Relaxed structures from a DFT study of Be on In's site at the In core of the 90° Shockley partial in InP (F-43m)

They can include metastable forms and reference structures, such as a clean host or a free molecule. Learned potentials proposed many of the starting structures, and made any amorphous part.

The defect in the dipole's cell (BeIn287P288, charge +3), relaxed in r2SCAN:
576
Lattice="20.4103 -20.5032 0.021 22.9027 20.5032 -0.0398 0 0 16.707" pbc="T T T"
P 21.227 -17.52 0.017
In 23.616 -16.651 0.028
P 16.28 -14.094 0.015
P 23.508 -14.095 0.015
In 18.698 -13.239 0.014
In 25.884 -13.192 0.007
P 11.414 -10.675 0.026
P 28.301 -7.244 -0.003
In 8.964 -6.367 0.021
In 30.706 -6.423 0.016
P 30.785 -3.859 0.002
P 37.702 -3.925 -0.003
P 8.887 -3.793 0.026
In 3.979 -2.98 0.017
In 1.144 0.432 0.015
P 36.881 2.934 -0.005
P 7.934 2.991 0
In 39.296 3.849 -0.022
P 17.415 6.437 -0.015
P 24.587 6.425 -0.017
P 31.875 6.357 0.038
In 34.302 7.241 -0.005
In 19.821 7.281 -0.019
In 27.013 7.27 -0.005
P 19.835 9.829 -0.005
P 27.052 9.833 -0.008
In 15.046 10.638 0.021
In 22.234 10.695 -0.015
In 29.473 10.687 0.009
P 22.188 13.253 -0.017
P 29.453 13.257 -0.009
In 17.399 14.032 -0.009
In 24.593 14.106 -0.02
P 24.472 16.664 -0.033
In 19.649 17.497 -0.03
P 3.589 -0.436 0.087
In 8.312 0.44 0.072
In 31.86 3.778 0.109
P 15.011 13.181 0.081
In 33.19 -3.083 0.284
P 33.937 -0.612 0.901
P 36.011 -0.626 1.743
In 12.661 -6.351 2.047
P 12.731 -3.758 1.971
In 15.233 -2.992 2.013
P 30.037 -0.494 1.997
P 15.723 -0.439 1.977
P 22.921 -0.428 2.012
In 18.196 0.439 2.025
In 40.875 0.449 2.048
In 25.372 0.453 1.967
In 11.517 0.666 1.965
P 25.688 2.997 2.048
In 9.043 7.324 2.04
P 17.633 -17.507 2.097
In 20.041 -16.645 2.107
P 19.912 -14.09 2.102
P 27.08 -14.053 2.082
In 15.026 -13.274 2.104
In 22.314 -13.236 2.102
P 15.033 -10.691 2.099
P 22.283 -10.68 2.09
P 29.445 -10.65 2.078
In 31.862 -9.89 2.076
In 10.206 -9.787 2.119
In 17.457 -9.826 2.089
In 24.68 -9.814 2.09
P 31.85 -7.356 2.084
P 17.511 -7.25 2.075
P 24.718 -7.259 2.079
P 10.222 -7.195 2.109
In 19.943 -6.413 2.075
In 27.116 -6.407 2.081
P 27.222 -3.852 2.065
P 5.241 -3.812 2.117
P 20.092 -3.848 2.063
In 36.52 -3.138 2.1
In 22.522 -2.972 2.058
In 29.623 -3.036 2.086
In 7.658 -2.923 2.147
P 4.399 2.976 2.09
P 18.468 2.984 2.051
P 11.369 3.155 2.075
In 35.543 3.714 2.081
In 28.151 3.825 2.064
In 6.746 3.91 2.063
In 13.783 3.941 2.087
In 20.886 3.86 2.054
P 35.503 6.313 2.072
P 20.99 6.412 2.071
P 28.23 6.391 2.077
P 13.829 6.463 2.068
In 30.667 7.23 2.131
In 16.239 7.272 2.08
In 23.398 7.286 2.073
P 16.243 9.81 2.106
P 23.433 9.843 2.076
P 30.697 9.814 2.098
In 18.637 10.669 2.085
In 25.846 10.7 2.079
P 18.591 13.218 2.089
P 25.818 13.264 2.073
In 20.979 14.091 2.074
In 28.234 14.125 2.081
P 20.852 16.647 2.059
In 23.24 17.515 2.055
P 22.883 20.064 2.063
In 34.231 -6.532 2.216
In 4.835 0.439 2.152
P 33.027 2.884 2.248
P 7.326 -0.368 2.277
P 34.171 -3.997 2.406
In 32.345 0.416 2.643
P 12.343 -0.483 4.044
In 28.812 0.429 4.03
In 37.097 0.428 3.994
P 16.418 -3.803 4.144
In 11.595 -2.987 4.13
In 18.897 -2.996 4.146
In 26.085 -2.977 4.15
P 19.319 -0.451 4.123
P 26.416 -0.43 4.115
P 39.585 -0.434 4.063
In 21.772 0.444 4.118
In 14.704 0.486 4.132
P 14.94 3.011 4.137
P 22.055 2.992 4.142
In 39.293 3.837 4.137
In 17.344 3.872 4.146
In 24.486 3.862 4.139
P 10.241 6.548 4.139
P 24.457 16.656 4.149
In 19.65 17.53 4.135
P 21.239 -17.52 4.194
In 23.631 -16.656 4.202
P 16.275 -14.104 4.187
P 23.508 -14.104 4.19
In 18.692 -13.241 4.186
In 25.893 -13.238 4.187
P 11.415 -10.689 4.2
P 18.669 -10.676 4.178
P 25.854 -10.691 4.177
In 13.829 -9.79 4.181
In 21.085 -9.829 4.176
In 28.244 -9.85 4.172
P 21.133 -7.267 4.164
P 28.249 -7.314 4.169
P 13.858 -7.198 4.166
In 30.666 -6.591 4.181
In 16.306 -6.384 4.161
In 23.541 -6.4 4.164
In 9.019 -6.281 4.203
P 30.643 -4.069 4.158
P 37.714 -3.898 4.201
P 23.677 -3.841 4.15
P 9.046 -3.664 4.214
In 3.956 -2.987 4.197
P 3.611 -0.436 4.211
In 1.181 0.436 4.171
P 29.342 2.948 4.176
P 36.853 2.97 4.151
P 7.863 3.1 4.181
In 10.198 4.037 4.194
P 31.87 6.348 4.243
P 17.407 6.413 4.167
P 24.599 6.422 4.155
In 34.303 7.224 4.167
In 12.65 7.315 4.159
In 19.811 7.27 4.16
In 27.024 7.278 4.161
P 12.646 9.842 4.166
P 19.83 9.818 4.169
P 27.071 9.847 4.164
In 15.056 10.63 4.203
In 22.229 10.689 4.165
In 29.494 10.718 4.178
P 22.184 13.244 4.162
P 29.501 13.303 4.166
In 17.402 14.052 4.183
In 24.586 14.1 4.159
In 31.842 3.768 4.331
P 15.033 13.163 4.258
In 32.927 -3.12 4.485
In 8.362 0.596 4.456
P 32.246 -0.631 5.122
In 10.854 0.667 5.767
P 30.164 -0.63 5.938
P 36.131 -0.5 6.138
P 27.186 -3.886 6.248
P 20.092 -3.844 6.234
In 29.584 -3.125 6.23
In 22.521 -2.972 6.238
P 22.887 -0.425 6.235
In 18.213 0.436 6.228
In 40.839 0.434 6.155
In 25.317 0.465 6.229
P 18.468 2.983 6.242
P 25.663 3.006 6.24
P 11.415 3.108 6.21
In 13.787 3.927 6.196
In 20.889 3.856 6.238
In 28.112 3.854 6.236
P 20.99 6.409 6.248
P 13.836 6.453 6.236
In 9.046 7.324 6.248
In 23.4 7.276 6.245
P 25.807 13.245 6.247
In 20.981 14.101 6.248
P 20.848 16.659 6.228
In 23.237 17.526 6.235
P 22.881 20.077 6.207
P 17.608 -17.517 6.269
In 20.024 -16.659 6.277
P 19.901 -14.102 6.274
P 27.081 -14.055 6.292
In 15.069 -13.229 6.277
In 22.306 -13.248 6.276
P 15.05 -10.658 6.267
P 22.276 -10.69 6.265
P 29.447 -10.647 6.268
In 31.86 -9.873 6.291
In 10.21 -9.79 6.289
In 17.472 -9.807 6.266
In 24.672 -9.825 6.261
P 24.706 -7.272 6.253
P 31.851 -7.336 6.295
P 10.226 -7.196 6.289
P 17.515 -7.235 6.253
In 19.947 -6.407 6.251
In 27.106 -6.437 6.257
In 12.662 -6.339 6.281
P 5.213 -3.847 6.278
P 12.729 -3.739 6.304
In 7.62 -2.952 6.291
In 15.237 -3.004 6.277
In 36.514 -3.047 6.274
P 15.741 -0.455 6.26
In 4.68 0.434 6.349
P 4.386 2.983 6.283
In 35.638 3.839 6.281
In 6.739 3.906 6.292
P 28.218 6.413 6.259
P 35.554 6.401 6.258
In 16.238 7.275 6.258
In 30.653 7.258 6.308
P 16.245 9.812 6.291
P 23.43 9.833 6.252
P 30.693 9.833 6.274
In 18.642 10.662 6.259
In 25.844 10.684 6.253
P 18.601 13.209 6.262
In 28.22 14.098 6.251
In 34.242 -6.522 6.363
P 7.078 -0.443 6.407
P 33.215 2.939 6.429
P 34.195 -3.981 6.48
In 33.846 0.463 6.817
P 10.851 -0.358 8.215
P 26.62 -0.424 8.236
In 29.117 0.439 8.178
In 37.372 0.403 8.172
P 21.137 -7.264 8.339
P 13.889 -7.231 8.348
P 28.301 -7.244 8.349
In 23.546 -6.397 8.341
P 23.69 -3.835 8.326
In 18.922 -2.992 8.33
In 26.098 -2.953 8.329
In 11.307 -2.915 8.327
P 39.765 -0.45 8.289
P 19.292 -0.446 8.344
In 21.723 0.446 8.325
P 36.881 2.934 8.348
P 22.048 2.99 8.331
P 29.378 2.979 8.303
P 14.913 3.137 8.335
In 39.296 3.849 8.331
In 17.361 3.907 8.336
In 24.475 3.871 8.33
In 10.255 3.956 8.3
P 17.416 6.439 8.347
P 24.587 6.425 8.341
P 10.248 6.482 8.323
In 12.659 7.251 8.346
In 19.822 7.282 8.339
P 12.655 9.787 8.345
P 27.052 9.832 8.347
In 22.234 10.695 8.341
P 22.187 13.252 8.338
P 29.453 13.256 8.347
In 17.399 14.032 8.347
In 24.592 14.104 8.337
P 24.469 16.662 8.323
In 19.649 17.497 8.325
P 21.224 -17.52 8.37
In 23.613 -16.65 8.384
P 16.279 -14.094 8.368
P 23.508 -14.094 8.368
In 18.698 -13.24 8.365
In 25.884 -13.193 8.365
P 11.414 -10.674 8.383
P 18.672 -10.676 8.353
P 25.871 -10.647 8.353
In 13.839 -9.811 8.363
In 21.087 -9.826 8.353
In 28.266 -9.791 8.35
In 8.963 -6.367 8.379
In 16.325 -6.391 8.357
In 30.706 -6.423 8.369
P 30.785 -3.859 8.354
P 37.702 -3.925 8.351
P 8.886 -3.794 8.386
P 16.464 -3.816 8.358
In 3.975 -2.982 8.378
In 1.131 0.431 8.373
In 15.069 0.659 8.4
P 7.937 2.986 8.354
P 31.875 6.358 8.392
In 34.302 7.241 8.351
In 27.013 7.27 8.35
P 19.835 9.829 8.35
In 15.046 10.638 8.383
In 29.473 10.686 8.365
P 15.011 13.181 8.437
P 3.57 -0.441 8.451
In 8.307 0.433 8.452
In 31.86 3.778 8.462
In 33.19 -3.083 8.638
P 33.938 -0.613 9.254
P 36.011 -0.627 10.096
P 12.748 -3.731 10.333
P 30.04 -0.493 10.348
In 25.382 0.453 10.324
P 27.079 -14.059 10.438
P 22.283 -10.681 10.441
P 29.443 -10.65 10.432
In 31.858 -9.885 10.438
In 17.461 -9.837 10.445
In 24.679 -9.814 10.443
P 31.848 -7.353 10.44
P 17.52 -7.265 10.439
P 24.719 -7.26 10.43
In 19.948 -6.418 10.43
In 27.116 -6.407 10.432
In 12.664 -6.323 10.41
P 20.1 -3.855 10.418
P 27.222 -3.851 10.417
In 22.526 -2.975 10.413
In 29.623 -3.035 10.438
In 15.237 -2.899 10.415
P 22.937 -0.433 10.376
In 18.118 0.434 10.431
In 40.87 0.448 10.404
In 11.612 0.656 10.398
P 4.401 2.978 10.443
P 18.46 2.975 10.421
P 25.692 2.998 10.404
P 11.379 3.147 10.433
In 35.543 3.714 10.434
In 28.154 3.827 10.418
In 6.753 3.902 10.422
In 20.871 3.856 10.417
P 35.504 6.313 10.426
P 13.837 6.414 10.444
P 20.987 6.408 10.427
P 28.233 6.394 10.431
In 9.04 7.323 10.396
In 16.232 7.26 10.448
In 23.394 7.284 10.43
P 23.432 9.841 10.431
In 18.634 10.662 10.442
In 25.846 10.7 10.434
P 18.589 13.213 10.444
P 25.82 13.263 10.428
In 20.976 14.088 10.429
In 28.235 14.126 10.438
P 20.849 16.644 10.414
In 23.237 17.513 10.411
P 22.876 20.062 10.422
P 17.631 -17.508 10.45
In 20.039 -16.646 10.461
P 19.911 -14.092 10.453
In 15.026 -13.276 10.458
In 22.313 -13.237 10.455
P 15.034 -10.693 10.454
In 10.209 -9.778 10.475
P 10.229 -7.184 10.466
P 5.246 -3.812 10.473
In 36.52 -3.139 10.454
In 7.665 -2.92 10.514
In 4.823 0.44 10.509
In 13.816 3.876 10.53
In 30.67 7.235 10.485
P 16.241 9.8 10.463
P 30.7 9.819 10.453
In 34.229 -6.531 10.571
P 7.305 -0.371 10.639
P 15.615 -0.34 10.624
P 33.028 2.884 10.601
P 34.17 -3.996 10.76
In 32.347 0.417 10.996
In 37.096 0.427 12.348
P 12.638 -0.402 12.437
P 39.582 -0.436 12.419
In 28.819 0.431 12.383
P 21.239 -17.52 12.547
P 16.275 -14.107 12.54
P 23.506 -14.104 12.543
In 18.694 -13.248 12.539
In 25.892 -13.239 12.54
P 18.674 -10.686 12.531
P 25.852 -10.691 12.53
In 13.83 -9.785 12.534
In 21.087 -9.833 12.529
In 28.241 -9.848 12.525
P 21.139 -7.272 12.518
P 28.246 -7.313 12.522
P 13.862 -7.195 12.518
In 30.662 -6.585 12.535
In 16.311 -6.384 12.514
In 23.544 -6.403 12.517
P 30.641 -4.064 12.511
P 16.43 -3.815 12.497
P 23.683 -3.845 12.504
In 18.899 -2.999 12.499
In 26.089 -2.978 12.503
In 11.673 -2.859 12.487
P 19.329 -0.457 12.477
P 26.427 -0.431 12.468
In 1.178 0.436 12.527
In 21.772 0.443 12.472
Be 14.7 0.479 12.475
P 14.916 2.708 12.489
P 29.345 2.949 12.53
P 22.057 2.99 12.497
P 36.852 2.97 12.504
P 7.875 3.087 12.534
In 17.238 3.794 12.5
In 39.293 3.835 12.491
In 24.487 3.863 12.493
In 10.204 4.039 12.539
P 17.385 6.354 12.521
P 24.602 6.423 12.509
P 10.242 6.551 12.492
In 19.784 7.24 12.514
In 34.304 7.227 12.521
In 12.657 7.307 12.512
In 27.027 7.283 12.515
P 12.646 9.836 12.52
P 19.821 9.796 12.523
P 27.077 9.853 12.517
In 22.218 10.677 12.519
In 29.501 10.732 12.531
P 22.18 13.235 12.515
P 29.519 13.32 12.519
In 17.401 14.05 12.537
In 24.583 14.096 12.513
P 24.457 16.653 12.502
In 19.648 17.528 12.489
In 23.631 -16.655 12.555
P 11.417 -10.685 12.554
In 9.04 -6.242 12.556
P 37.712 -3.9 12.555
P 9.099 -3.618 12.565
In 3.956 -2.989 12.55
P 3.606 -0.438 12.569
P 31.872 6.35 12.597
In 15.054 10.628 12.556
P 15.032 13.161 12.612
In 31.845 3.77 12.684
In 32.927 -3.119 12.838
In 8.431 0.584 12.773
P 32.248 -0.63 13.476
In 10.968 0.659 14.038
P 30.166 -0.628 14.293
P 15.625 -0.353 14.314
P 36.131 -0.5 14.492
In 18.127 0.426 14.53
In 40.839 0.434 14.51
In 13.814 3.853 14.461
P 17.609 -17.518 14.623
In 20.024 -16.661 14.631
P 19.902 -14.103 14.631
P 27.08 -14.057 14.643
In 15.07 -13.231 14.629
In 22.306 -13.248 14.631
P 15.051 -10.661 14.617
P 22.276 -10.691 14.621
P 29.444 -10.644 14.62
In 31.857 -9.868 14.637
In 10.213 -9.78 14.64
In 17.475 -9.817 14.617
In 24.672 -9.825 14.615
P 17.526 -7.251 14.596
P 24.707 -7.272 14.609
P 31.849 -7.332 14.646
P 10.234 -7.185 14.639
In 19.953 -6.41 14.602
In 27.106 -6.437 14.612
In 12.669 -6.319 14.626
P 27.187 -3.886 14.604
P 5.226 -3.839 14.628
P 20.099 -3.85 14.585
P 12.753 -3.723 14.65
In 29.584 -3.123 14.585
In 22.525 -2.975 14.59
In 36.513 -3.047 14.627
In 7.638 -2.942 14.625
In 15.246 -2.905 14.583
P 22.903 -0.431 14.578
In 25.327 0.465 14.579
P 4.389 2.985 14.634
P 18.457 2.971 14.579
P 25.667 3.007 14.592
P 11.413 3.111 14.559
In 35.638 3.839 14.634
In 6.744 3.903 14.636
In 20.872 3.851 14.582
In 28.115 3.856 14.589
P 13.842 6.398 14.567
P 20.986 6.404 14.599
P 28.221 6.416 14.611
P 35.554 6.4 14.611
In 9.043 7.327 14.595
In 16.228 7.261 14.597
In 23.396 7.275 14.596
P 16.242 9.8 14.641
P 23.43 9.832 14.604
P 30.696 9.839 14.626
In 18.638 10.655 14.609
In 25.844 10.687 14.604
P 18.599 13.203 14.614
P 25.812 13.248 14.599
In 20.979 14.098 14.6
In 28.226 14.105 14.6
P 20.847 16.657 14.581
In 23.236 17.525 14.587
P 22.881 20.076 14.563
In 34.241 -6.521 14.715
P 7.11 -0.428 14.726
In 4.704 0.438 14.69
In 30.656 7.262 14.66
P 34.194 -3.98 14.834
P 33.215 2.939 14.783
In 33.847 0.464 15.172
P 10.852 -0.369 16.496
In 29.117 0.439 16.534
In 37.372 0.403 16.526
In 15.062 0.657 16.516
P 16.464 -3.816 16.648
P 39.765 -0.45 16.643
P 19.291 -0.447 16.628
P 26.62 -0.424 16.592
In 21.722 0.446 16.649
In 10.249 3.964 16.636
P 18.673 -10.675 16.71
P 25.871 -10.646 16.707
In 13.839 -9.814 16.711
In 21.088 -9.826 16.708
In 28.266 -9.791 16.704
P 21.137 -7.264 16.696
P 13.891 -7.235 16.689
In 16.325 -6.391 16.679
In 23.546 -6.397 16.697
P 23.69 -3.835 16.682
In 18.922 -2.992 16.674
In 26.098 -2.953 16.684
In 11.311 -2.927 16.657
P 22.047 2.99 16.672
P 29.378 2.979 16.656
P 14.909 3.134 16.657
In 17.358 3.904 16.666
In 24.475 3.871 16.678
P 10.248 6.488 16.671
In 12.661 7.251 16.655
P 12.656 9.787 16.683
